Relaxed surfaces of Sr2Na2S3O12 (I213)

Miller indices refer to the conventional cell with roughly a = 10.2 Å. A slab's termination, or an adsorbate's site, needn't be the most stable one. Unless it was free, the lattice is the bulk crystal's, which may come from another functional.

A (211) slab (12 Na, 72 O, 18 S and 12 Sr atoms), relaxed in r2SCAN with the first 42 atoms held:
114
Lattice="8.8535 0 0 0 14.4577 0 0 0 27.6974" pbc="T T F"
Na 3.95 0 11.587
O 1.814 8.587 11.65
Na 0.999 12.012 11.65
Sr 5.583 10.062 11.874
O 4.396 5.433 12.035
O 8.692 1.902 12.105
Na 2.906 3.614 12.325
Sr 6.86 3.614 12.325
O 6.629 6.182 12.411
O 2.105 1.16 12.514
O 4.765 7.773 12.529
O 0.229 14.053 12.572
S 5.213 6.384 12.812
O 7.716 8.941 12.795
S 0.689 0.963 12.881
O 3.18 12.639 12.894
O 8.026 11.248 13.318
O 0.572 6.563 13.4
O 3.523 10.299 13.407
O 5.075 0.658 13.564
Na 6.901 13.289 13.737
O 8.692 4.28 13.918
S 8.164 9.88 13.856
S 3.641 11.688 13.924
O 4.396 2.956 14.045
Sr 2.632 8.01 13.96
O 0.727 9.634 14.232
O 0.572 1.209 14.341
S 0.689 5.422 14.343
O 5.075 6.166 14.265
O 5.056 11.906 14.278
O 2.105 5.006 14.355
S 5.213 1.807 14.48
O 6.629 2.256 14.505
O 7.347 9.683 15.068
O 2.79 11.89 15.126
Sr 2.632 0 15.314
O 0.229 5.838 15.682
O 4.765 1.359 15.824
Na 3.95 4.783 15.824
Na 6.901 7.229 15.761
Sr 8.534 2.833 16.047
O 1.429 12.286 7.706
O 0.915 0.244 7.84
O 7.717 8.537 8.048
Sr 2.602 2.147 8.151
O 5.459 7.563 8.249
O 5.064 2.386 8.275
O 5.807 9.971 8.331
S 1.646 13.545 8.436
O 3.099 13.867 8.434
Sr 3.729 11.157 8.521
Na 8.415 10.732 8.568
S 6.383 8.614 8.654
O 2.152 4.547 8.81
O 6.684 13.265 8.947
O 8.675 5.24 9.226
O 0.536 2.899 9.36
Na 3.992 6.167 9.438
O 2.071 7.849 9.401
S 0.91 4.348 9.618
S 5.127 2.803 9.688
O 5.37 4.23 9.848
O 1.519 10.194 9.836
O 1.172 13.415 9.838
Sr 8.159 0.749 9.893
O 6.588 8.55 10.154
O 3.835 2.378 10.333
S 2.274 8.984 10.301
O 3.698 9.411 10.322
O 4.993 12.148 10.343
S 6.397 12.681 10.267
O 6.218 2.081 10.416
O 7.324 11.564 10.546
Sr 8.54 7.167 11.024
O 1.18 4.557 11.056
O 6.507 13.726 11.309
O 7.518 12.676 16.14
O 3.076 6.873 16.323
Na 5.862 10.802 16.27
O 2.106 2.169 16.51
O 2.793 9.214 16.52
O 7.579 0.581 16.685
Sr 1.084 10.924 16.774
O 4.995 8.297 16.876
O 0.725 13.645 16.894
S 8.085 13.695 17.029
S 3.538 8.063 17.075
O 3.989 13.527 17.248
O 5.973 5.496 17.278
O 6.335 3.164 17.834
Na 1.167 6.041 17.786
O 7.649 10.342 17.807
S 2.175 2.572 17.959
O 2.476 4.006 18.017
O 8.161 4.68 17.971
O 7.814 7.898 17.97
O 4.641 11.341 18.107
Sr 5.472 0.914 18.157
S 6.716 4.558 18.184
S 3.925 12.587 18.416
O 0.865 2.219 18.548
O 3.304 7.837 18.517
O 7.734 13.449 18.456
O 3.215 1.752 18.641
S 8.062 9.194 18.671
O 2.508 12.319 18.729
O 0.627 9.357 18.966
Na 1.455 14.42 19.035
Sr 5.672 7.271 19.13
Na 6.535 11.639 19.405
O 4.625 13.278 19.538
O 6.339 4.912 19.568
O 7.172 9.213 19.873

A (100) slab (12 Na, 72 O, 18 S and 12 Sr atoms), relaxed in r2SCAN with the first 52 atoms held:
114
Lattice="10.2231 0 0 0 10.2231 0 0 0 30.7347" pbc="T T F"
Na 8.493 1.73 11.985
Na 1.73 3.382 11.985
O 0.534 1.107 12.293
O 9.689 4.005 12.293
O 4.621 1.431 12.456
O 5.602 3.68 12.456
S 1.362 0 12.812
S 8.862 5.112 12.812
O 5.602 6.543 13.167
O 4.621 8.792 13.167
O 9.689 6.218 13.33
O 0.534 9.116 13.33
Na 1.73 6.841 13.638
Na 8.493 8.493 13.638
O 2.2 0.49 13.936
O 8.023 4.621 13.936
S 5.112 7.667 14.006
O 8.186 0.534 14.261
O 2.037 4.577 14.261
Sr 4.559 0.553 14.815
Sr 5.664 4.559 14.815
O 4.005 7.149 14.833
O 6.218 8.186 14.833
O 6.543 2.2 14.877
O 3.68 2.911 14.877
S 7.667 1.362 15.367
S 2.556 3.75 15.367
Sr 0.553 0.553 15.92
O 8.792 2.2 15.858
O 1.431 2.911 15.858
Sr 9.67 4.559 15.92
O 1.107 7.149 15.902
O 9.116 8.186 15.902
O 7.149 0.534 16.474
O 3.074 4.577 16.474
S 0 7.667 16.729
O 2.911 0.49 16.798
O 7.312 4.621 16.798
Na 3.382 6.841 17.097
Na 6.841 8.493 17.097
O 5.646 6.218 17.405
O 4.577 9.116 17.405
O 9.733 6.543 17.568
O 0.49 8.792 17.568
S 3.75 0 17.923
S 6.473 5.112 17.923
O 0.49 1.431 18.279
O 9.733 3.68 18.279
O 4.577 1.107 18.441
O 5.646 4.005 18.441
Na 6.841 1.73 18.749
Na 3.382 3.382 18.749
S 6.542 4.831 7.433
O 5.861 3.554 7.725
O 0.634 1.903 7.876
O 9.089 3.581 8.33
O 7.039 5.521 8.655
O 3.185 9.797 8.736
Na 7.229 1.837 8.776
Na 2.982 3.071 8.799
S 10.112 2.655 8.89
O 3.268 5.453 9.245
O 7.178 9.852 9.202
O 3.16 0.848 9.341
O 1.569 7.223 9.296
Sr 0.923 9.877 9.496
O 0.83 3.497 9.686
O 8.931 8.215 9.675
O 9.411 1.674 9.768
Sr 9.7 5.729 9.786
S 2.56 6.438 10.087
S 7.7 8.898 10.194
O 6.62 7.899 10.44
O 6.094 2.115 10.697
O 3.599 7.308 10.696
Sr 4.601 9.651 10.73
Sr 5.592 5.705 10.841
O 3.896 3.158 10.902
O 1.788 5.771 11.172
O 8.022 9.574 11.464
S 5.044 2.581 11.629
O 8.022 5.6 11.678
O 2.199 9.711 11.699
O 2.913 9.711 19.036
S 0.067 2.581 19.105
O 7.313 5.6 19.056
O 7.313 9.574 19.271
O 3.323 5.771 19.562
O 1.216 3.158 19.832
Sr 9.742 5.705 19.894
O 9.24 2.115 20.037
O 1.513 7.308 20.039
Sr 0.511 9.651 20.005
O 8.715 7.899 20.294
S 7.635 8.898 20.54
S 2.551 6.438 20.647
Sr 5.634 5.729 20.949
O 5.924 1.674 20.967
O 4.281 3.497 21.048
O 6.403 8.215 21.059
Sr 4.189 9.877 21.238
O 1.951 0.848 21.394
O 3.542 7.223 21.439
O 1.843 5.453 21.489
O 8.157 9.852 21.532
S 5.223 2.655 21.845
Na 2.13 3.071 21.936
Na 8.106 1.837 21.959
O 1.927 9.797 21.998
O 8.296 5.521 22.079
O 6.245 3.581 22.404
O 4.477 1.903 22.858
O 9.473 3.554 23.01
S 8.793 4.831 23.302

A (321) slab (16 Na, 96 O, 24 S and 16 Sr atoms), relaxed in r2SCAN with the first 62 atoms held:
152
Lattice="8.8535 0 0 -2.9512 22.0845 0 0 0 28.0139" pbc="T T F"
S 2.262 8.23 11.795
Sr 0.957 16.563 11.84
Na 5.858 16.563 11.84
S 3.641 13.854 11.884
O -1.507 18.404 11.899
O 3.678 7.917 12.117
O 4.765 21.574 12.117
S 6.592 9.992 12.204
Na 0.999 11.6 12.323
O 0.727 19.069 12.41
O -0.827 13.426 12.498
Sr 2.632 0.895 12.615
O -0.846 10.139 12.593
Na 6.901 2.852 12.764
O 3.18 3.915 12.825
S -0.689 19.191 12.842
O -1.138 20.608 12.826
O 1.444 7.807 12.949
Na 0.999 5.266 13.164
O 1.814 21.705 13.308
O 5.741 9.963 13.422
O 3.523 13.82 13.365
O -1.507 15.592 13.404
O 2.79 16.916 13.53
O 3.523 19.256 13.452
S -0.689 14.381 13.614
O 0.727 14.817 13.724
O 5.741 7.036 14.032
O 0.229 3.233 14.105
O 6.131 4.683 14.055
Sr 5.583 12.449 14.092
O 5.056 17.546 14.096
O 0.572 0.839 14.166
S 3.641 17.957 14.163
O -0.827 18.702 14.228
O 5.075 1.787 14.258
O 8.008 6.23 14.294
Sr 5.583 20.571 14.277
S 5.213 0.343 14.527
S 6.592 5.967 14.617
Na -0.045 8.676 14.572
Sr 3.908 8.676 14.572
O 1.444 10.517 14.631
O 6.629 0.03 14.85
O -1.138 13.687 14.849
S 0.689 2.104 14.936
Na 3.95 3.713 15.055
O 3.678 11.181 15.142
O 2.124 5.539 15.23
O 2.105 2.252 15.325
Sr 2.632 15.092 15.347
Na -1.953 17.049 15.497
S 2.262 11.304 15.574
O 1.814 12.721 15.558
O 3.18 18.112 15.557
O 1.444 22.004 15.681
Na 0.999 19.463 15.897
O 4.765 13.818 16.041
O 6.474 5.933 16.098
O 1.444 7.705 16.137
O -0.161 2.076 16.154
O 6.474 11.369 16.185
O 0.714 12.547 7.812
Na 3.225 20.916 7.899
O 0.692 10.077 7.998
O -0.849 16.732 8.193
O 3.62 18.831 8.408
O 2.626 0.802 8.574
O 5.044 0.922 8.578
S 1.061 11.377 8.611
O 1.039 20.847 8.589
O 3.422 16.427 8.678
O -1.607 14.484 8.767
O 7.885 4.145 8.914
O 2.531 11.432 8.856
Sr 2.53 14.165 8.86
S 3.862 0.151 9.058
S -0.828 15.649 9.169
Sr 0.91 2.363 9.338
S 3.587 17.718 9.365
O 0.596 15.24 9.484
Na -1.913 18.312 9.528
Na 6.007 2.658 9.619
O 4.626 21.527 9.731
O 7.757 6.412 9.882
O 0.32 11.406 9.935
Sr -0.137 8.872 9.962
S 8.052 4.97 10.141
O 4.831 17.734 10.17
O 2.439 17.947 10.318
Na -1.658 13.024 10.446
Na 3.872 10.793 10.514
O -1.298 16.172 10.491
O 3.885 0.106 10.56
O 1.848 7.54 10.569
O 0.544 4.747 10.68
O 3.934 4.806 10.675
O 0.764 0.28 10.796
O 7.656 1.595 10.848
O 2.622 2.767 10.83
S 8.142 0.175 10.879
O 7.036 4.523 11.14
O 2.954 12.661 11.321
O 2.989 15.041 11.297
Sr 2.576 20.278 11.32
O 6.481 8.732 11.401
O 6.119 11.106 11.36
S 3.678 3.596 11.477
Sr 5.549 6.43 11.536
O 5.076 13.825 11.543
O 4.882 2.767 11.577
O 2.138 9.69 11.589
O 7.532 9.134 16.254
S 2.217 6.469 16.385
O 5.874 19.222 16.414
O 3.649 6.894 16.531
Sr -0.294 4.545 16.555
O 2.088 10.767 16.936
O 5.318 16.007 16.872
S 6.741 10.153 17
O 0.488 15.142 16.957
O 0 17.518 17.006
Na 2.666 0.448 17.064
O 6.308 3.317 17.099
Sr -0.487 12.949 17.107
O -0.963 20.33 17.224
S 5.139 14.58 17.292
O 5.783 21.468 17.258
O 5.493 9.467 17.425
S -2.43 20.141 17.436
Sr 6.686 0.798 17.547
O 1.711 5.8 17.591
Na 0.638 9.271 17.617
O 2.203 16.655 17.574
Na 4.13 17.839 17.631
S 0.767 16.415 17.68
O 6.427 14.062 17.806
Sr 5.521 6.946 18.065
O 1.777 19.816 18.101
O -1.274 10.576 18.157
O 4.063 14.454 18.252
O 4.39 0.123 18.485
S 6.138 3.903 18.478
O 4.838 4.597 18.578
O 7.191 4.994 18.605
O 6.226 19.56 18.774
O 0.316 16.379 19.083
S 1.95 20.938 19.087
Sr -0.251 18.808 19.23
O 3.381 21.136 19.349
O 6.344 2.831 19.433
O 1.153 20.573 20.275

A (310) slab (16 Na, 96 O, 24 S and 16 Sr atoms), relaxed in r2SCAN with the first 70 atoms held:
152
Lattice="10.2231 0 0 -5.1116 16.1642 0 0 0 29.5031" pbc="T T F"
O 2.911 11.419 12.039
O 4.577 9.665 12.105
O 6.218 6.931 12.174
O -3.074 11.712 12.184
S 2.556 2.047 12.352
S 5.112 5.982 12.404
Sr 0.553 12.232 12.376
O -1.107 7.945 12.512
O 0.49 9.717 12.464
Na 6.841 9.176 12.598
O 7.312 0.414 12.726
Sr 4.559 13.281 12.726
O 3.074 0.735 12.786
S 1.362 15.356 12.835
Sr 9.67 1.267 12.944
O -2.037 13.812 12.884
O 2.2 14.134 12.944
Na 1.73 5.372 13.072
O 5.602 4.831 13.206
O 4.005 6.603 13.158
Sr 5.664 2.315 13.294
S 0 8.566 13.266
S -2.556 12.501 13.318
O 2.037 2.835 13.486
O 1.107 7.617 13.496
O 8.023 3.129 13.631
O -0.534 4.883 13.565
O -1.431 11.771 13.959
O 0.534 15.498 14.049
Na 3.382 8.654 14.166
O -3.68 12.701 14.269
O 4.621 15.241 14.305
S 8.862 4.041 14.451
O -0.49 9.005 14.598
O 1.431 11.546 14.634
Na -1.73 15.593 14.737
O 5.646 8.749 14.854
O 3.68 12.476 14.944
O -0.534 3.199 15.337
O 8.023 4.953 15.272
O 1.107 0.465 15.407
O 2.037 5.247 15.417
Sr 5.664 5.767 15.609
S 2.556 11.745 15.584
S 5.112 15.681 15.637
O 4.005 1.479 15.745
O 5.602 3.251 15.697
Na 1.73 2.71 15.831
Sr -0.553 6.815 15.959
O -2.911 10.112 15.958
O 3.074 10.434 16.019
O 3.074 7.347 16.117
S 6.473 8.89 16.068
O 7.312 7.668 16.177
Sr -0.553 10.965 16.177
Na 1.73 15.07 16.305
O 9.116 0.137 16.391
O 5.602 14.529 16.439
S 5.112 2.1 16.498
Sr 5.664 12.014 16.527
S 2.556 6.035 16.551
O 6.218 1.151 16.729
O 2.037 12.534 16.719
O -0.534 14.581 16.798
O -2.2 12.828 16.864
O 3.68 5.305 17.192
O 5.646 9.032 17.282
Na 8.493 2.188 17.399
O 1.431 6.235 17.502
O -0.49 8.775 17.538
O 1.255 5.686 7.547
O -2.38 7.612 7.474
Na -0.975 5.779 7.686
O 0.3 12.574 8.013
O 3.586 6.004 8.252
S 2.188 5.675 8.669
O 6.878 2.509 8.913
O 8.896 3.86 8.867
S 7.403 7.457 8.855
O -1.074 10.724 8.92
O 6.405 6.34 8.952
Na 2.66 12.691 8.994
O -4.542 16.131 9.078
Sr 0.639 2.324 9.205
O 2.26 4.29 9.25
S -0.23 11.921 9.197
Sr 4.994 4.103 9.339
O 4.159 14.259 9.323
O 6.742 8.669 9.409
S 7.924 3.13 9.749
O 1.793 6.673 9.703
O -1.616 7.119 9.688
Sr 4.492 7.765 9.931
Na -3.232 11.839 9.901
S 5.283 14.976 9.929
O 0.947 11.399 10.004
Sr 0.298 8.876 10.127
O -0.986 12.835 10.086
O -3.774 14.078 10.096
O 4.485 11.224 10.228
O 8.733 2.138 10.493
O 2.812 9.495 10.492
O 7.246 4.058 10.684
Na -1.706 14.932 11.022
O 4.556 5.556 11.093
S 3.695 10.467 11.225
O 4.889 15.457 11.289
O 1.425 1.859 11.386
O 3.666 2.77 11.648
O 0.517 15.21 11.633
Na 8.281 5.882 11.839
S -1.488 13.864 17.689
O 4.613 2.562 17.803
O -1.148 5.394 17.898
O 1.296 2.51 18.091
O 6.663 5.72 18.186
O -2.445 14.897 18.217
Na 3.423 9.005 18.329
O 4.12 11.219 18.534
O 0.387 10.671 18.634
S 7.909 5.151 18.783
O -0.777 13.258 18.801
O 7.66 3.685 18.912
S -0.317 9.392 18.905
O 5.89 12.793 18.879
Sr 5.28 15.182 19.023
Sr 4.234 0.462 19.213
O 8.424 0.688 19.179
Na 1.497 12.695 19.158
O 1.384 15.343 19.191
Sr 4.741 4.544 19.402
S 1.549 2.414 19.537
O 3.201 6.466 19.531
O -1.625 9.591 19.519
S 4.719 12.115 19.56
O 0.541 8.5 19.708
O 2.942 2.826 19.878
O 3.764 13.217 19.867
S 7.278 0.153 20.01
O 1.447 0.978 19.95
Sr 0.73 6.121 19.956
O 8.222 5.71 20.105
Na 6.353 9.41 20.225
O 6.352 1.302 20.298
O 0.588 3.268 20.275
O 4.248 8.34 20.627
Na 8.601 2.591 20.685
O 5.167 11.381 20.724
S 3.666 7.015 20.882
O 2.718 15.756 21.222
O 4.691 6.057 21.361
O 2.466 7.028 21.725
